Relaxed structures from a DFT study of these cases:
- the reaction Ni(hfac)2* → Ni(hfac)2(g) at the added Ni atom (originally bonded to 3 Ni) on Ni(111) with an adatom
- the reaction Ni(hfac)* + Hhfac(g) → Ni(hfac)2* + 0.5 H2(g) at the added Ni atom (originally bonded to 3 Ni) on Ni(111) with an adatom
- the reaction Ni* + 2 Hhfac(g) → Ni(hfac)2(g) + H2(g) at the added Ni atom (originally bonded to 3 Ni) on Ni(111) with an adatom
- the etch reaction Ni(s) + 2 Hhfac(g) → Ni(hfac)2(g) + H2(g) of bulk Ni (Fm-3m)
- the added Ni atom (originally bonded to 3 Ni) carrying 1 hfac on Ni(111) with an adatom
- the added Ni atom (originally bonded to 3 Ni) carrying 2 hfac on Ni(111) with an adatom

They can include metastable forms and reference structures, such as a clean host or a free molecule. Learned potentials proposed many of the starting structures, and made any amorphous part.

A slab (C5F6HNi76O2, net moment 57 μB), relaxed in r2SCAN+rVV10 with the first 25 atoms held:
90
Lattice="12.2514 0 0 6.1257 10.61 0 0 0 25" pbc="T T F"
Ni 1.225 0.707 6
Ni 3.675 0.707 6
Ni 6.126 0.707 6
Ni 8.576 0.707 6
Ni 11.026 0.707 6
Ni 2.45 2.829 6
Ni 4.901 2.829 6
Ni 7.351 2.829 6
Ni 9.801 2.829 6
Ni 12.251 2.829 6
Ni 3.675 4.951 6
Ni 6.126 4.951 6
Ni 8.576 4.951 6
Ni 11.026 4.951 6
Ni 13.477 4.951 6
Ni 4.901 7.073 6
Ni 7.351 7.073 6
Ni 9.801 7.073 6
Ni 12.251 7.073 6
Ni 14.702 7.073 6
Ni 6.126 9.195 6
Ni 8.576 9.195 6
Ni 11.026 9.195 6
Ni 13.477 9.195 6
Ni 15.927 9.195 6
Ni 8.546 3.519 7.921
Ni 2.438 1.42 7.984
Ni 4.898 1.413 7.969
Ni 7.344 1.414 7.958
Ni 9.819 1.437 8.028
Ni 12.23 1.431 8.016
Ni 3.673 3.538 7.98
Ni 6.121 3.531 7.958
Ni 11.061 3.535 7.952
Ni 13.463 3.545 8.001
Ni 4.911 5.656 7.979
Ni 7.379 5.663 8.028
Ni 9.817 5.689 7.952
Ni 12.244 5.654 7.993
Ni 14.704 5.658 7.976
Ni 6.133 7.777 7.985
Ni 8.579 7.754 8.016
Ni 11.026 7.764 8.002
Ni 13.477 7.783 7.976
Ni 15.933 7.784 7.968
Ni 7.347 9.9 7.986
Ni 9.8 9.89 7.982
Ni 12.251 9.9 7.98
Ni 14.705 9.913 7.979
Ni 17.152 9.911 7.985
Ni 9.762 4.221 9.702
Ni 4.902 0.011 9.949
Ni 3.686 2.117 9.948
Ni 13.523 6.393 9.939
Ni 8.574 10.608 9.949
Ni 7.356 0.013 9.952
Ni 9.799 0.002 9.975
Ni 1.239 2.113 9.985
Ni 6.114 2.115 9.96
Ni 8.53 2.105 9.958
Ni 4.914 4.242 9.952
Ni 7.313 4.213 9.958
Ni 2.484 4.251 9.953
Ni 3.694 6.378 9.955
Ni 6.126 6.363 9.975
Ni 4.902 8.489 9.959
Ni 7.341 8.486 9.966
Ni 9.8 8.504 9.984
Ni 12.275 8.514 9.953
Ni 14.721 8.499 9.956
Ni 18.37 10.602 9.965
Ni 10.991 2.169 10.141
Ni 12.28 4.263 10.075
Ni 8.599 6.312 10.142
Ni 11.058 6.381 10.078
Ni 9.03 3.798 11.736
C 11.744 5.367 11.929
O 10.818 3.067 12.049
C 11.862 3.92 11.986
C 10.549 6.19 11.989
O 9.289 5.712 12.051
H 12.638 5.883 12.27
F 13.365 2.139 12.482
F 9.757 8.38 12.491
F 14.126 4.158 12.743
F 11.887 8.032 12.748
C 13.014 3.402 12.834
C 10.676 7.446 12.84
F 12.672 3.356 14.127
F 10.468 7.168 14.132

A slab (C5F6HNi76O2, net moment 57 μB), relaxed in r2SCAN+rVV10 with the first 25 atoms held:
90
Lattice="12.2514 0 0 6.1257 10.61 0 0 0 25" pbc="T T F"
Ni 1.225 0.707 6
Ni 3.675 0.707 6
Ni 6.126 0.707 6
Ni 8.576 0.707 6
Ni 11.026 0.707 6
Ni 2.45 2.829 6
Ni 4.901 2.829 6
Ni 7.351 2.829 6
Ni 9.801 2.829 6
Ni 12.251 2.829 6
Ni 3.675 4.951 6
Ni 6.126 4.951 6
Ni 8.576 4.951 6
Ni 11.026 4.951 6
Ni 13.477 4.951 6
Ni 4.901 7.073 6
Ni 7.351 7.073 6
Ni 9.801 7.073 6
Ni 12.251 7.073 6
Ni 14.702 7.073 6
Ni 6.126 9.195 6
Ni 8.576 9.195 6
Ni 11.026 9.195 6
Ni 13.477 9.195 6
Ni 15.927 9.195 6
Ni 7.314 5.645 7.944
Ni 9.839 5.644 7.943
Ni 2.451 1.415 7.974
Ni 4.902 1.411 7.984
Ni 7.351 1.415 7.976
Ni 9.802 1.415 7.976
Ni 12.251 1.411 7.983
Ni 3.678 3.546 7.975
Ni 6.12 3.537 7.961
Ni 8.577 3.537 7.977
Ni 11.034 3.537 7.961
Ni 13.476 3.546 7.975
Ni 4.926 5.671 8.024
Ni 12.227 5.672 8.023
Ni 14.702 5.661 7.985
Ni 6.144 7.771 8.024
Ni 8.576 7.813 7.955
Ni 11.009 7.771 8.024
Ni 13.468 7.777 7.985
Ni 15.936 7.776 7.984
Ni 7.355 9.886 7.984
Ni 9.798 9.886 7.984
Ni 12.247 9.892 7.987
Ni 14.702 9.898 7.969
Ni 17.157 9.892 7.986
Ni 8.577 6.327 9.705
Ni 2.451 0.046 9.939
Ni 14.703 8.487 9.948
Ni 4.91 0.017 9.954
Ni 7.362 0 9.951
Ni 9.793 0 9.951
Ni 12.244 0.017 9.952
Ni 3.677 2.132 9.956
Ni 6.132 2.124 9.954
Ni 8.577 2.109 9.971
Ni 11.023 2.124 9.953
Ni 13.477 2.132 9.955
Ni 2.451 4.239 9.959
Ni 4.907 4.227 9.966
Ni 7.358 4.19 9.951
Ni 9.797 4.19 9.952
Ni 12.247 4.228 9.966
Ni 3.673 6.354 9.964
Ni 13.481 6.355 9.964
Ni 12.268 8.487 9.985
Ni 17.137 8.487 9.983
Ni 6.179 6.338 10.143
Ni 10.975 6.339 10.144
Ni 7.357 8.503 10.08
Ni 9.797 8.502 10.078
Ni 8.582 5.445 11.73
C 8.578 8.584 11.934
O 7.053 6.628 12.047
O 10.106 6.631 12.05
C 7.268 7.959 11.99
C 9.889 7.961 11.988
H 8.577 9.614 12.281
F 4.975 8.368 12.492
F 12.182 8.367 12.491
F 10.819 10.043 12.733
C 6.243 8.695 12.841
C 10.914 8.701 12.836
F 6.342 10.037 12.751
F 6.38 8.375 14.133
F 10.775 8.393 14.131

A slab (C10F12H2Ni76O4, net moment 57.3 μB), relaxed in r2SCAN+rVV10 with the first 25 atoms held:
104
Lattice="12.2514 0 0 6.1257 10.61 0 0 0 25" pbc="T T F"
Ni 1.225 0.707 6
Ni 3.675 0.707 6
Ni 6.126 0.707 6
Ni 8.576 0.707 6
Ni 11.026 0.707 6
Ni 2.45 2.829 6
Ni 4.901 2.829 6
Ni 7.351 2.829 6
Ni 9.801 2.829 6
Ni 12.251 2.829 6
Ni 3.675 4.951 6
Ni 6.126 4.951 6
Ni 8.576 4.951 6
Ni 11.026 4.951 6
Ni 13.477 4.951 6
Ni 4.901 7.073 6
Ni 7.351 7.073 6
Ni 9.801 7.073 6
Ni 12.251 7.073 6
Ni 14.702 7.073 6
Ni 6.126 9.195 6
Ni 8.576 9.195 6
Ni 11.026 9.195 6
Ni 13.477 9.195 6
Ni 15.927 9.195 6
Ni 6.118 3.518 7.948
Ni 2.464 1.418 7.972
Ni 4.915 1.42 7.995
Ni 7.348 1.425 7.996
Ni 9.782 1.428 7.995
Ni 12.252 1.418 7.967
Ni 8.568 3.533 7.996
Ni 11.013 3.538 7.983
Ni 13.48 3.544 7.962
Ni 3.694 3.553 7.991
Ni 9.817 5.628 7.97
Ni 4.933 5.668 8.011
Ni 7.361 5.678 7.979
Ni 12.236 5.666 8
Ni 14.706 5.662 7.976
Ni 6.147 7.792 7.996
Ni 8.583 7.801 7.987
Ni 11.013 7.779 7.996
Ni 13.47 7.777 7.971
Ni 15.937 7.782 7.969
Ni 7.361 9.892 7.971
Ni 9.801 9.891 7.981
Ni 12.246 9.901 7.983
Ni 14.698 9.904 7.967
Ni 17.156 9.905 7.972
Ni 2.455 0.047 9.942
Ni 12.256 0.021 9.929
Ni 1.242 2.135 9.939
Ni 12.274 4.226 9.949
Ni 7.276 4.251 9.867
Ni 8.612 6.328 9.865
Ni 15.903 6.372 9.948
Ni 14.687 8.471 9.943
Ni 13.472 10.554 9.949
Ni 15.925 10.578 9.938
Ni 3.667 2.127 9.966
Ni 11.064 2.094 9.953
Ni 9.801 4.151 10.037
Ni 14.694 4.247 9.952
Ni 4.89 4.26 10
Ni 11.023 6.319 10.016
Ni 6.129 6.44 10.038
Ni 13.475 6.358 9.953
Ni 12.261 8.473 9.974
Ni 17.114 8.506 9.959
Ni 11.025 10.606 9.962
Ni 8.587 2.032 10.097
Ni 6.109 2.078 10.062
Ni 9.828 8.524 10.056
Ni 7.345 8.559 10.089
O 9.577 6.495 11.648
O 6.397 4.119 11.673
C 6.348 2.768 11.895
C 9.612 7.848 11.884
C 7.594 2.023 11.959
C 8.927 2.563 11.994
O 9.27 3.868 11.987
Ni 7.991 5.3 12.004
O 6.702 6.726 11.989
C 7.031 8.032 11.993
C 8.359 8.582 11.951
H 7.497 1.024 12.376
F 17.011 8.555 12.444
H 8.45 9.581 12.367
F 11.193 2.036 12.471
F 4.104 2.908 12.686
F 11.863 7.751 12.664
F 9.727 0.448 12.76
C 9.914 1.779 12.838
C 6.035 8.812 12.828
F 6.22 10.143 12.758
C 5.342 2.468 12.988
C 10.612 8.147 12.981
F 5.257 1.161 13.251
F 10.662 9.448 13.277
F 9.81 2.122 14.127
F 5.704 3.089 14.128
F 10.274 7.487 14.106
F 6.123 8.464 14.117

A slab (C10F12H2Ni76O4, net moment 57.3 μB), relaxed in r2SCAN+rVV10 with the first 25 atoms held:
104
Lattice="12.2514 0 0 6.1257 10.61 0 0 0 25" pbc="T T F"
Ni 1.225 0.707 6
Ni 3.675 0.707 6
Ni 6.126 0.707 6
Ni 8.576 0.707 6
Ni 11.026 0.707 6
Ni 2.45 2.829 6
Ni 4.901 2.829 6
Ni 7.351 2.829 6
Ni 9.801 2.829 6
Ni 12.251 2.829 6
Ni 3.675 4.951 6
Ni 6.126 4.951 6
Ni 8.576 4.951 6
Ni 11.026 4.951 6
Ni 13.477 4.951 6
Ni 4.901 7.073 6
Ni 7.351 7.073 6
Ni 9.801 7.073 6
Ni 12.251 7.073 6
Ni 14.702 7.073 6
Ni 6.126 9.195 6
Ni 8.576 9.195 6
Ni 11.026 9.195 6
Ni 13.477 9.195 6
Ni 15.927 9.195 6
Ni 6.118 3.517 7.948
Ni 2.464 1.417 7.972
Ni 4.915 1.419 7.995
Ni 7.348 1.425 7.996
Ni 9.782 1.428 7.995
Ni 12.252 1.417 7.967
Ni 8.568 3.532 7.996
Ni 11.013 3.538 7.982
Ni 13.48 3.543 7.962
Ni 3.694 3.552 7.991
Ni 9.817 5.627 7.971
Ni 4.933 5.667 8.011
Ni 7.361 5.678 7.979
Ni 12.235 5.665 8
Ni 14.706 5.661 7.976
Ni 6.146 7.792 7.996
Ni 8.583 7.8 7.987
Ni 11.013 7.778 7.996
Ni 13.469 7.777 7.972
Ni 15.936 7.781 7.969
Ni 7.361 9.891 7.971
Ni 9.801 9.891 7.982
Ni 12.246 9.9 7.983
Ni 14.698 9.904 7.967
Ni 17.155 9.905 7.972
Ni 2.455 0.046 9.942
Ni 12.255 0.02 9.929
Ni 1.242 2.134 9.939
Ni 7.275 4.25 9.867
Ni 12.273 4.225 9.949
Ni 8.611 6.327 9.865
Ni 15.903 6.37 9.948
Ni 14.687 8.47 9.943
Ni 13.471 10.553 9.949
Ni 15.925 10.577 9.938
Ni 3.666 2.126 9.966
Ni 11.063 2.093 9.952
Ni 9.8 4.15 10.037
Ni 14.694 4.246 9.952
Ni 4.889 4.258 9.999
Ni 11.022 6.318 10.017
Ni 6.128 6.439 10.038
Ni 13.475 6.356 9.952
Ni 12.261 8.472 9.975
Ni 17.114 8.505 9.958
Ni 11.025 10.605 9.962
Ni 8.586 2.031 10.098
Ni 6.109 2.077 10.062
Ni 9.827 8.524 10.056
Ni 7.344 8.558 10.088
O 9.576 6.495 11.647
O 6.398 4.118 11.674
C 6.349 2.767 11.895
C 9.612 7.847 11.884
C 7.594 2.022 11.96
C 8.927 2.563 11.995
O 9.269 3.867 11.988
Ni 7.991 5.299 12.005
O 6.701 6.725 11.989
C 7.031 8.032 11.992
C 8.359 8.581 11.95
H 7.498 1.024 12.377
F 17.011 8.554 12.444
H 8.449 9.58 12.367
F 11.193 2.035 12.471
F 4.105 2.909 12.686
F 11.864 7.754 12.663
F 9.728 0.447 12.759
C 9.914 1.778 12.838
C 6.035 8.812 12.828
F 6.22 10.142 12.757
C 5.342 2.467 12.988
C 10.612 8.147 12.982
F 5.255 1.16 13.249
F 10.66 9.447 13.279
F 9.81 2.12 14.127
F 5.705 3.087 14.129
F 10.276 7.483 14.105
F 6.122 8.464 14.116

A slab (C10F12H2Ni76O4, net moment 57.3 μB), relaxed in r2SCAN+rVV10 with the first 25 atoms held:
104
Lattice="12.2514 0 0 6.1257 10.61 0 0 0 25" pbc="T T F"
Ni 1.225 0.707 6
Ni 3.675 0.707 6
Ni 6.126 0.707 6
Ni 8.576 0.707 6
Ni 11.026 0.707 6
Ni 2.45 2.829 6
Ni 4.901 2.829 6
Ni 7.351 2.829 6
Ni 9.801 2.829 6
Ni 12.251 2.829 6
Ni 3.675 4.951 6
Ni 6.126 4.951 6
Ni 8.576 4.951 6
Ni 11.026 4.951 6
Ni 13.477 4.951 6
Ni 4.901 7.073 6
Ni 7.351 7.073 6
Ni 9.801 7.073 6
Ni 12.251 7.073 6
Ni 14.702 7.073 6
Ni 6.126 9.195 6
Ni 8.576 9.195 6
Ni 11.026 9.195 6
Ni 13.477 9.195 6
Ni 15.927 9.195 6
Ni 8.589 7.797 7.948
Ni 2.455 1.401 7.972
Ni 4.911 1.421 7.981
Ni 7.346 1.427 7.996
Ni 9.787 1.425 8
Ni 12.247 1.409 7.962
Ni 3.69 3.533 7.971
Ni 6.113 3.52 7.987
Ni 8.611 3.538 7.97
Ni 11.018 3.548 7.984
Ni 13.475 3.535 7.967
Ni 4.901 5.635 7.996
Ni 7.339 5.64 7.979
Ni 9.801 5.668 7.996
Ni 12.231 5.669 7.994
Ni 14.702 5.654 7.973
Ni 6.134 7.749 8.011
Ni 11.016 7.778 7.997
Ni 13.474 7.783 7.967
Ni 15.931 7.772 7.968
Ni 7.346 9.878 7.991
Ni 9.804 9.888 7.995
Ni 12.251 9.908 7.983
Ni 14.701 9.911 7.972
Ni 17.152 9.897 7.976
Ni 1.223 2.101 9.939
Ni 3.638 2.094 9.942
Ni 11.053 2.111 9.949
Ni 7.402 4.232 9.864
Ni 14.686 4.229 9.929
Ni 8.533 6.427 9.867
Ni 13.505 6.383 9.937
Ni 12.298 8.52 9.949
Ni 14.71 8.509 9.943
Ni 17.136 8.506 9.948
Ni 2.442 0.005 9.966
Ni 4.904 0.002 9.962
Ni 7.37 -0.001 9.974
Ni 9.809 0.005 9.953
Ni 12.246 0.005 9.952
Ni 8.616 2.148 10.016
Ni 12.296 4.226 9.952
Ni 9.882 4.291 10.036
Ni 6.064 6.326 10.039
Ni 15.893 6.389 9.959
Ni 7.332 8.49 9.999
Ni 6.108 2.08 10.056
Ni 4.836 4.213 10.088
Ni 11.111 6.402 10.097
Ni 9.831 8.524 10.062
O 7.74 3.311 11.647
O 8.208 7.252 11.674
C 6.587 2.604 11.884
C 9.354 7.97 11.895
C 5.325 3.322 11.951
C 5.136 4.746 11.992
O 9.862 4.89 11.983
Ni 7.982 5.282 12.004
O 6.102 5.686 11.99
C 10.821 5.839 11.993
C 10.622 7.264 11.96
H 4.505 2.743 12.367
F 15.796 6.451 12.442
H 11.438 7.847 12.377
F 12.409 4.141 12.472
F 7.796 0.702 12.663
F 8.109 9.842 12.686
F 2.902 4.391 12.756
C 3.961 5.218 12.827
C 11.992 5.376 12.838
F 13.051 6.203 12.762
C 6.828 1.588 12.981
C 9.111 8.992 12.988
F 10.2 9.722 13.247
F 5.726 0.896 13.278
F 7.233 2.212 14.105
F 4.306 5.318 14.116
F 11.641 5.295 14.127
F 8.757 8.369 14.129

A molecule (C10F12H2NiO4, net moment 2 μB), relaxed in r2SCAN+rVV10:
29
C10F12H2NiO4
Ni 0.458 0.63 0.509
O 0.281 -0.008 2.285
C -0.808 -0.412 2.779
C -0.665 -0.906 4.226
F 0.239 -1.889 4.29
F -1.817 -1.367 4.727
F -0.245 0.098 5.008
C -2.061 -0.436 2.173
C -2.266 0.077 0.892
C -3.689 0.082 0.31
F -4.582 -0.48 1.134
F -4.079 1.339 0.071
F -3.713 -0.59 -0.846
O -1.416 0.58 0.109
H -2.901 -0.827 2.721
O 1.178 -0.91 -0.376
C 1.704 -0.853 -1.52
C 2.129 -2.232 -2.05
F 3.036 -2.775 -1.23
F 1.071 -3.048 -2.101
F 2.663 -2.168 -3.276
C 1.946 0.277 -2.301
C 1.639 1.558 -1.852
C 2.015 2.768 -2.719
F 2.569 2.41 -3.885
F 0.93 3.501 -2.983
F 2.892 3.541 -2.064
O 1.079 1.882 -0.768
H 2.415 0.157 -3.264
